Relaxed surfaces of Pt4Cu3Si (I4/mmm)

Miller indices refer to the conventional cell with roughly a = 4.0 Å, c = 13.7 Å. A slab's termination, or an adsorbate's site, needn't be the most stable one. Unless it was free, the lattice is the bulk crystal's, which may come from another functional.

A (114) slab (12 Cu, 16 Pt and 4 Si atoms), relaxed in RPBE:
32
Lattice="5.7232 0 0 2.8616 8.9599 0 0 0 20.9443" pbc="T T F"
Cu 5.719 0.126 6.862
Cu 2.859 4.54 7.117
Cu 5.722 4.53 7.146
Pt 1.463 2.232 7.214
Pt 4.254 2.235 7.214
Si 2.86 0.113 7.275
Pt 4.277 6.935 7.298
Pt 7.166 6.933 7.301
Pt 1.392 0.278 9.287
Pt 4.329 0.277 9.284
Cu 5.722 2.6 9.383
Pt 4.293 4.911 9.384
Pt 7.15 4.912 9.387
Si 2.861 7.091 9.384
Cu 5.721 7.078 9.446
Cu 2.86 2.626 9.463
Cu 2.863 0.85 11.481
Cu 2.864 5.358 11.499
Cu 5.725 0.876 11.562
Si 5.724 5.345 11.56
Pt 4.292 7.526 11.56
Pt 7.158 7.525 11.557
Pt 1.394 3.199 11.66
Pt 4.331 3.199 11.657
Pt 4.307 5.501 13.646
Pt 7.142 5.503 13.644
Pt 1.469 1.242 13.731
Pt 4.261 1.244 13.73
Si 2.863 3.363 13.669
Cu 2.863 7.906 13.798
Cu 5.726 7.896 13.827
Cu 5.727 3.35 14.082

A (114) slab with CO added as an adsorbate (1 C, 12 Cu, 1 O, 16 Pt and 4 Si atoms), relaxed in RPBE with the first 16 atoms held:
34
Lattice="5.7232 0 0 2.8616 8.9599 0 0 0 20.9443" pbc="T T F"
Cu 5.719 0.126 5.612
Cu 2.859 4.54 5.867
Cu 5.722 4.53 5.896
Si 2.86 0.113 6.025
Pt 1.463 2.232 5.964
Pt 4.254 2.235 5.964
Pt 4.277 6.935 6.048
Pt 7.166 6.933 6.051
Pt 1.392 0.278 8.037
Pt 4.329 0.277 8.034
Cu 5.722 2.6 8.133
Pt 4.293 4.911 8.134
Pt 7.15 4.912 8.137
Si 2.861 7.091 8.134
Cu 2.86 2.626 8.213
Cu 5.721 7.078 8.196
Cu 2.855 5.306 10.246
Cu 2.832 0.814 10.27
Si 5.743 5.302 10.283
Pt 4.301 7.487 10.293
Pt 7.18 7.517 10.265
Cu 5.754 0.844 10.369
Pt 4.386 3.181 10.38
Pt 1.451 3.089 10.488
Si 2.938 3.488 12.409
Pt 7.121 5.54 12.367
Pt 4.296 5.572 12.387
Pt 4.204 1.335 12.489
Cu 2.803 7.937 12.499
Cu 5.772 7.921 12.519
Pt 1.407 1.296 12.733
Cu 5.671 3.437 12.851
C 1.347 0.825 14.544
O 1.314 0.605 15.68

A (114) slab with CO added as an adsorbate (1 C, 12 Cu, 1 O, 16 Pt and 4 Si atoms), relaxed in RPBE with the first 16 atoms held:
34
Lattice="5.7232 0 0 2.8616 8.9599 0 0 0 20.9443" pbc="T T F"
Cu 5.719 0.126 5.612
Cu 2.859 4.54 5.867
Cu 5.722 4.53 5.896
Si 2.86 0.113 6.025
Pt 1.463 2.232 5.964
Pt 4.254 2.235 5.964
Pt 4.277 6.935 6.048
Pt 7.166 6.933 6.051
Pt 1.392 0.278 8.037
Pt 4.329 0.277 8.034
Cu 5.722 2.6 8.133
Pt 4.293 4.911 8.134
Pt 7.15 4.912 8.137
Si 2.861 7.091 8.134
Cu 2.86 2.626 8.213
Cu 5.721 7.078 8.196
Cu 2.862 5.306 10.246
Cu 2.862 0.806 10.263
Cu 5.722 0.845 10.331
Si 5.722 5.305 10.29
Pt 4.284 7.496 10.3
Pt 7.164 7.494 10.296
Pt 1.397 3.131 10.409
Pt 4.324 3.13 10.411
Si 2.861 3.353 12.416
Pt 4.311 5.446 12.376
Pt 7.131 5.447 12.374
Cu 2.86 7.766 12.541
Pt 4.256 1.144 12.609
Pt 1.474 1.155 12.609
Cu 5.723 7.8 12.593
Cu 5.72 3.314 12.81
C 5.729 1.026 14.047
O 5.725 0.967 15.229

A (114) slab with CO added as an adsorbate (1 C, 12 Cu, 1 O, 16 Pt and 4 Si atoms), relaxed in RPBE with the first 16 atoms held:
34
Lattice="5.7232 0 0 2.8616 8.9599 0 0 0 20.9443" pbc="T T F"
Cu 5.719 0.126 5.612
Cu 2.859 4.54 5.867
Cu 5.722 4.53 5.896
Si 2.86 0.113 6.025
Pt 1.463 2.232 5.964
Pt 4.254 2.235 5.964
Pt 4.277 6.935 6.048
Pt 7.166 6.933 6.051
Pt 1.392 0.278 8.037
Pt 4.329 0.277 8.034
Cu 5.722 2.6 8.133
Pt 4.293 4.911 8.134
Pt 7.15 4.912 8.137
Si 2.861 7.091 8.134
Cu 2.86 2.626 8.213
Cu 5.721 7.078 8.196
Cu 2.861 5.296 10.247
Cu 2.862 0.817 10.254
Si 5.724 5.297 10.281
Pt 4.286 7.487 10.295
Pt 7.162 7.486 10.289
Cu 5.719 0.825 10.382
Pt 1.392 3.118 10.412
Pt 4.332 3.124 10.413
Si 2.86 3.476 12.361
Pt 4.315 5.512 12.379
Pt 7.129 5.515 12.378
Cu 2.855 7.913 12.536
Pt 1.469 1.236 12.646
Pt 4.244 1.247 12.648
Cu 5.727 7.847 12.568
Cu 5.726 3.362 12.833
C 2.853 0.635 14.053
O 2.857 0.441 15.221
